Relaxed structures from a DFT study of these cases:
- the reaction N-H* + Hf(NMe2)4 → N-Hf(NMe2)3* + HNMe2 (Hf(NMe2)4 = tetrakis(dimethylamido)hafnium) at a full inhibitor layer of acetic acid (bound by AcOH + NH2* → C2H3O2* + NH3; 4.3 per nm²) on amorphous Si3N4 with 4.3 NH2 and 4.3 NH per nm²
- the reaction [C2H3O2]* + Hf(NMe2)4 → NMe2* + [C2H3O2]Hf(NMe2)3 (Hf(NMe2)4 = tetrakis(dimethylamido)hafnium) at a full inhibitor layer of acetic acid (bound by AcOH + NH2* → C2H3O2* + NH3; 4.3 per nm²) on amorphous Si3N4 with 4.3 NH2 and 4.3 NH per nm²
- tetrakis(dimethylamido)hafnium adsorbed on a full inhibitor layer of acetic acid (bound by AcOH + NH2* → C2H3O2* + NH3; 4.3 per nm²) on amorphous Si3N4 with 4.3 NH2 and 4.3 NH per nm²
- the reaction N-H* + Hf(NMe2)4 → N-Hf(NMe2)3* + HNMe2 (Hf(NMe2)4 = tetrakis(dimethylamido)hafnium) at a full inhibitor layer of acetic acid (bound by AcOH + NH2* → C2H3O2* + NH3; 4.3 per nm²), less one molecule per cell, on amorphous Si3N4 with 4.3 NH2 and 4.3 NH per nm²
- the reaction [C2H3O2]* + Hf(NMe2)4 → NMe2* + [C2H3O2]Hf(NMe2)3 (Hf(NMe2)4 = tetrakis(dimethylamido)hafnium) at a full inhibitor layer of acetic acid (bound by AcOH + NH2* → C2H3O2* + NH3; 4.3 per nm²), less one molecule per cell, on amorphous Si3N4 with 4.3 NH2 and 4.3 NH per nm²
- tetrakis(dimethylamido)hafnium adsorbed on a full inhibitor layer of acetic acid (bound by AcOH + NH2* → C2H3O2* + NH3; 4.3 per nm²), less one molecule per cell, on amorphous Si3N4 with 4.3 NH2 and 4.3 NH per nm²

They can include metastable forms and reference structures, such as a clean host or a free molecule. Learned potentials proposed many of the starting structures, and made any amorphous part.

A slab (C8H32N42O8Si31), relaxed in r2SCAN+rVV10 with the first 39 atoms held:
121
Lattice="10.7284 0 0 0.5929 10.8538 0 0 0 25" pbc="T T F"
H 2.188 4.547 6
H 5.754 2.33 6.18
H 10.494 4.261 6.169
H 3.997 7.335 6.398
H 6.981 8.052 6.418
H 3.483 2.948 6.589
H 6.258 10.457 6.727
H 5.228 4.859 6.786
Si 1.007 4.577 6.898
H 1.956 8.568 7.009
H 10.335 1.802 7.179
N 3.734 6.919 7.282
Si 5.192 1.868 7.478
N 3.711 2.662 7.536
N 8.811 6.255 7.483
H 2.967 10.382 7.474
N 5.474 0.144 7.553
H 8.732 0.884 7.606
H 11.187 8.916 7.608
N 0.959 6.191 7.706
Si 7.428 7.49 7.714
N 8.138 0.096 7.828
Si 4.791 5.75 7.882
Si 2.231 7.385 7.867
N 10.335 8.554 8.019
N 1.193 3.546 8.275
Si 10.277 6.88 8.401
N 3.258 10.443 8.433
Si 10.619 2.415 8.501
N 6.178 6.616 8.522
Si 6.697 0.455 8.707
N 6.376 2.136 8.839
Si 2.889 3.427 8.774
Si 9.291 9.658 8.783
Si 8.696 4.95 8.914
N 7.897 8.588 8.904
N 9.094 3.269 8.985
N 3.942 4.813 9.137
N 2.371 7.853 9.543
Si 2.258 0.795 9.617
N 0.538 1.145 9.573
Si 3.479 9.263 9.638
Si 7.491 3.032 9.84
N 9.798 5.961 9.781
N 7.272 4.741 9.888
N 3.089 2.26 9.987
N 4.977 8.642 10.027
Si 6.636 8.919 10.034
Si 6.422 6.199 10.214
N 7.107 10.529 10.341
N 9.647 10.519 10.316
Si 3.937 5.087 10.83
N 3.404 10.56 10.815
Si 10.518 0.278 10.914
Si 1.968 7.066 11.103
N 7.043 7.589 11.082
N 5.012 6.29 11.241
N 2.31 5.34 11.28
Si 10.037 5.743 11.439
N 7.752 2.462 11.469
Si 8.429 10.317 11.508
Si 3.664 2.449 11.606
N 4.661 3.791 11.638
Si 4.701 7.943 11.636
N 0.945 9.694 11.641
N 11.109 7.053 11.727
N 10.528 4.101 11.778
N 3.032 7.995 12.143
N 4.735 1.252 12.185
N 10.468 1.373 12.288
Si 9.406 2.793 12.31
Si 1.438 4.222 12.303
Si 4.355 10.706 12.271
Si 10.636 8.554 12.429
N 8.955 8.845 12.373
Si 6.436 1.709 12.492
N 2.219 2.694 12.543
N 8.726 6.01 12.498
Si 7.934 7.484 12.505
H 4.894 4.095 12.581
N 5.26 9.283 12.612
N 7.384 0.362 12.887
Si 2.129 9.354 12.854
Si 1.27 1.408 13.219
H 8.622 5.364 13.276
N 2.912 10.836 13.328
H 5.584 9.161 13.562
H 7.796 10.666 13.716
O 6.238 2.711 13.843
N 9.003 3.265 13.887
O 1.267 4.887 13.856
O 6.982 7.564 13.886
N 0.872 8.735 13.878
H 8.073 3.277 14.267
O 3.458 5.061 14.296
H 9.668 3.765 14.459
H 1.003 7.98 14.536
H 9.358 0.57 14.675
O 0.926 1.944 14.74
C 2.302 5.101 14.675
C 5.792 2.16 15.008
C 6.88 6.744 14.961
O 5.597 0.973 15.121
O 7.639 5.833 15.177
H 4.806 6.739 15.291
C 9.895 0.541 15.625
H 11.106 10.495 15.601
C 10.755 1.753 15.741
H 4.849 3.904 15.732
C 5.701 7.1 15.808
H 5.616 8.18 15.929
C 5.598 3.185 16.072
C 1.871 5.356 16.081
H 1.026 6.045 16.109
H 6.524 3.745 16.22
H 9.196 0.506 16.457
H 1.503 4.41 16.491
O 10.723 2.546 16.646
H 2.699 5.729 16.679
H 5.774 6.609 16.775
H 5.284 2.706 16.995

A slab (C16H56HfN46O8Si31), relaxed in r2SCAN+rVV10 with the first 39 atoms held:
158
Lattice="10.7284 0 0 0.5929 10.8538 0 0 0 30" pbc="T T F"
H 2.188 4.547 6
H 5.754 2.33 6.18
H 10.494 4.261 6.169
H 3.997 7.335 6.398
H 6.981 8.052 6.418
H 3.483 2.948 6.589
H 6.258 10.457 6.727
H 5.228 4.859 6.786
Si 1.007 4.577 6.898
H 1.956 8.568 7.009
H 10.335 1.802 7.178
N 3.734 6.919 7.282
Si 5.192 1.868 7.478
N 3.711 2.662 7.536
N 8.811 6.255 7.483
H 2.967 10.382 7.474
N 5.474 0.144 7.553
H 8.732 0.884 7.606
H 11.187 8.916 7.608
N 0.959 6.191 7.706
Si 7.428 7.49 7.714
N 8.138 0.096 7.828
Si 4.791 5.75 7.882
Si 2.231 7.385 7.867
N 10.335 8.554 8.019
N 1.193 3.546 8.275
Si 10.277 6.88 8.401
N 3.258 10.443 8.433
Si 10.619 2.415 8.501
N 6.178 6.616 8.522
Si 6.697 0.455 8.707
N 6.376 2.136 8.839
Si 2.889 3.427 8.774
Si 9.291 9.658 8.783
Si 8.696 4.95 8.914
N 7.897 8.588 8.904
N 9.094 3.269 8.985
N 3.942 4.813 9.137
N 2.371 7.853 9.543
Si 2.256 0.795 9.617
N 0.536 1.14 9.565
Si 3.482 9.262 9.635
Si 7.49 3.033 9.836
N 9.803 5.959 9.782
N 7.271 4.741 9.886
N 3.076 2.266 9.997
N 4.978 8.639 10.031
Si 6.638 8.915 10.037
Si 6.423 6.199 10.213
N 7.104 10.528 10.343
N 9.643 10.514 10.318
Si 3.936 5.092 10.829
N 3.412 10.559 10.807
Si 10.518 0.275 10.907
Si 1.965 7.075 11.106
N 7.055 7.582 11.077
N 5.013 6.292 11.242
N 2.31 5.347 11.282
Si 10.042 5.747 11.443
N 7.749 2.461 11.462
Si 8.426 10.318 11.512
Si 3.661 2.454 11.614
N 4.661 3.795 11.637
Si 4.693 7.943 11.641
N 0.954 9.687 11.62
N 11.107 7.063 11.736
N 10.538 4.104 11.788
N 4.738 1.255 12.179
N 3.027 7.999 12.155
N 10.466 1.371 12.272
Si 9.409 2.79 12.301
Si 1.444 4.232 12.314
Si 4.362 10.704 12.261
Si 10.633 8.569 12.428
N 8.947 8.846 12.384
Si 6.436 1.71 12.481
N 8.733 6.004 12.503
Si 7.937 7.472 12.503
N 2.231 2.71 12.576
H 4.899 4.106 12.575
N 5.273 9.28 12.609
N 7.385 0.369 12.893
Si 2.128 9.375 12.852
Si 1.257 1.42 13.234
H 8.636 5.323 13.259
N 2.933 10.842 13.312
H 5.551 9.152 13.573
H 7.78 10.667 13.713
O 6.224 2.706 13.843
N 8.964 3.346 13.841
O 1.3 4.964 13.852
O 6.978 7.534 13.885
N 0.844 8.815 13.88
O 3.496 5.209 14.231
H 8.094 3.135 14.294
H 9.717 3.524 14.491
C 2.339 5.352 14.584
H 0.915 8.176 14.659
H 9.684 0.823 14.767
N 0.772 1.877 14.811
C 5.752 2.178 14.999
C 6.912 6.732 14.972
O 5.556 0.992 15.143
H 2.621 2.788 15.203
O 7.702 5.852 15.21
H 4.831 6.825 15.296
H 9.239 9.198 15.277
C 10.445 1.143 15.479
C 1.784 2.346 15.745
H 4.843 3.977 15.653
C 5.746 7.092 15.832
C 1.953 5.975 15.894
H 2.321 7.002 15.929
H 0.117 0.237 15.962
C 5.536 3.225 16.041
H 5.732 8.167 16.014
H 2.444 9.897 15.975
H 0.878 5.971 16.055
H 6.477 3.747 16.233
H 4.121 10.385 16.221
H 9.972 1.759 16.251
C 8.873 8.992 16.289
H 2.171 1.539 16.38
H 1.353 3.106 16.408
H 8.761 7.911 16.373
H 7.928 9.508 16.449
H 3.635 8.7 16.492
C 3.316 9.746 16.616
H 2.453 5.436 16.702
H 5.786 6.548 16.773
H 5.153 2.772 16.951
C 9.909 9.46 17.247
O 11.028 8.849 17.332
N 3.016 10.036 18.001
O 9.737 10.495 17.961
H 10.2 3.302 18.263
H 4.991 10.579 18.534
H 9.159 1.931 18.696
H 1.888 3.139 18.652
Hf 1.132 10.434 18.671
H 4.609 8.865 18.758
C 4.192 9.883 18.832
N 0.48 1.594 19.006
C 10.06 2.474 18.979
H 2.552 1.664 19.371
C 1.68 2.322 19.362
H 1.676 7.838 19.733
H 3.954 10.07 19.881
H 9.887 2.936 19.963
H 1.591 2.78 20.36
N 1.172 9.715 20.547
C 1.521 8.315 20.707
H 0.729 7.758 21.227
H 2.448 8.194 21.287
H 0.145 0.578 21.655
C 0.97 10.378 21.816
H 10.871 9.925 22.381
H 1.868 10.314 22.448

A slab (C8H35N43O6Si31), relaxed in r2SCAN+rVV10 with the first 39 atoms held:
123
Lattice="10.7284 0 0 0.5929 10.8538 0 0 0 30" pbc="T T F"
H 2.188 4.547 6
H 5.754 2.33 6.18
H 10.494 4.261 6.169
H 3.997 7.335 6.398
H 6.981 8.052 6.417
H 3.483 2.948 6.589
H 6.258 10.457 6.727
H 5.228 4.859 6.786
Si 1.007 4.577 6.898
H 1.956 8.568 7.009
H 10.335 1.802 7.178
N 3.734 6.919 7.282
Si 5.192 1.868 7.478
N 3.711 2.662 7.536
N 8.811 6.255 7.483
H 2.967 10.382 7.474
N 5.474 0.144 7.553
H 8.732 0.884 7.606
H 11.187 8.916 7.608
N 0.959 6.191 7.706
Si 7.428 7.49 7.714
N 8.138 0.096 7.828
Si 4.791 5.75 7.882
Si 2.231 7.385 7.867
N 10.335 8.554 8.019
N 1.193 3.546 8.275
Si 10.277 6.88 8.401
N 3.258 10.443 8.433
Si 10.619 2.415 8.501
N 6.178 6.616 8.522
Si 6.697 0.455 8.707
N 6.376 2.136 8.839
Si 2.889 3.427 8.774
Si 9.291 9.658 8.783
Si 8.696 4.95 8.914
N 7.897 8.588 8.904
N 9.094 3.269 8.985
N 3.942 4.813 9.137
N 2.371 7.853 9.543
Si 2.256 0.795 9.617
N 0.536 1.142 9.568
Si 3.482 9.262 9.636
Si 7.492 3.033 9.833
N 9.802 5.958 9.783
N 7.271 4.74 9.884
N 3.075 2.267 9.998
N 4.978 8.641 10.029
Si 6.638 8.915 10.037
Si 6.423 6.199 10.213
N 7.105 10.529 10.344
N 9.645 10.516 10.318
Si 3.934 5.091 10.828
N 3.41 10.56 10.808
Si 10.519 0.273 10.91
Si 1.963 7.074 11.106
N 7.051 7.582 11.077
N 5.011 6.291 11.236
N 2.306 5.344 11.28
Si 10.035 5.75 11.447
N 7.756 2.462 11.459
Si 8.428 10.32 11.512
Si 3.657 2.453 11.617
N 4.657 3.794 11.636
Si 4.696 7.94 11.639
N 0.954 9.689 11.628
N 11.104 7.062 11.739
N 10.532 4.11 11.804
N 4.737 1.256 12.182
N 3.029 7.995 12.152
N 10.467 1.37 12.277
Si 9.411 2.787 12.3
Si 1.445 4.23 12.316
Si 4.362 10.703 12.261
Si 10.632 8.569 12.436
N 8.948 8.848 12.38
Si 6.435 1.715 12.475
N 8.717 6 12.499
Si 7.933 7.479 12.505
N 2.225 2.704 12.579
H 4.904 4.109 12.571
N 5.275 9.281 12.604
N 7.388 0.377 12.894
Si 2.131 9.366 12.855
Si 1.257 1.408 13.241
H 8.643 5.319 13.257
N 2.936 10.833 13.317
H 5.535 9.144 13.572
H 7.792 10.671 13.714
O 6.244 2.738 13.816
N 8.99 3.342 13.867
O 1.326 4.965 13.855
O 6.928 7.51 13.855
N 0.854 8.794 13.881
O 3.527 5.199 14.231
H 8.25 2.889 14.377
H 9.81 3.445 14.458
C 2.37 5.355 14.577
H 0.927 8.108 14.616
H 9.725 0.746 14.802
N 0.794 1.835 14.839
C 5.779 2.249 14.988
C 7.213 7.068 15.102
O 5.544 1.076 15.163
H 2.648 2.747 15.22
O 8.31 6.703 15.441
C 10.492 1.054 15.512
H 5.182 6.565 15.489
H 4.898 4.057 15.652
C 1.873 2.192 15.75
C 1.99 5.99 15.884
H 0.177 0.149 15.976
C 5.628 3.328 16.012
H 0.914 6.119 15.981
H 2.505 6.948 15.979
C 5.995 7.111 15.974
H 6.575 3.861 16.125
H 5.673 8.149 16.085
H 2.343 1.307 16.201
H 10.022 1.657 16.299
H 1.483 2.821 16.56
H 2.352 5.354 16.694
H 5.313 2.901 16.96
H 6.216 6.692 16.952

A molecule (C8H21HfN3O2), relaxed in r2SCAN+rVV10:
35
C8H21HfN3O2
C -2.954 -1.021 -2.912
C -1.913 -0.645 -1.912
O -0.679 -0.732 -2.199
O -2.235 -0.247 -0.747
H -2.956 -2.108 -3.015
H -2.698 -0.605 -3.885
H -3.937 -0.689 -2.592
Hf -0.113 -0.038 -0.146
C -1.395 2.404 1.151
N -0.268 1.922 0.378
C 0.692 2.978 0.135
H -1.901 3.236 0.641
H -2.139 1.617 1.295
H -1.089 2.765 2.144
H 1.523 2.611 -0.469
H 1.102 3.381 1.073
H 0.231 3.819 -0.403
C -1.387 -1.264 2.34
N -0.252 -1.308 1.438
C 0.723 -2.286 1.87
H -2.142 -0.557 1.988
H -1.092 -0.966 3.357
H -1.876 -2.246 2.413
H 1.561 -2.33 1.173
H 1.121 -2.052 2.87
H 0.281 -3.291 1.928
C 2.452 -0.639 -2.012
N 1.788 -0.24 -0.796
C 2.721 0.118 0.257
H 1.717 -0.897 -2.773
H 3.089 0.167 -2.405
H 3.102 -1.511 -1.847
H 2.187 0.417 1.17
H 3.376 -0.723 0.528
H 3.362 0.963 -0.032
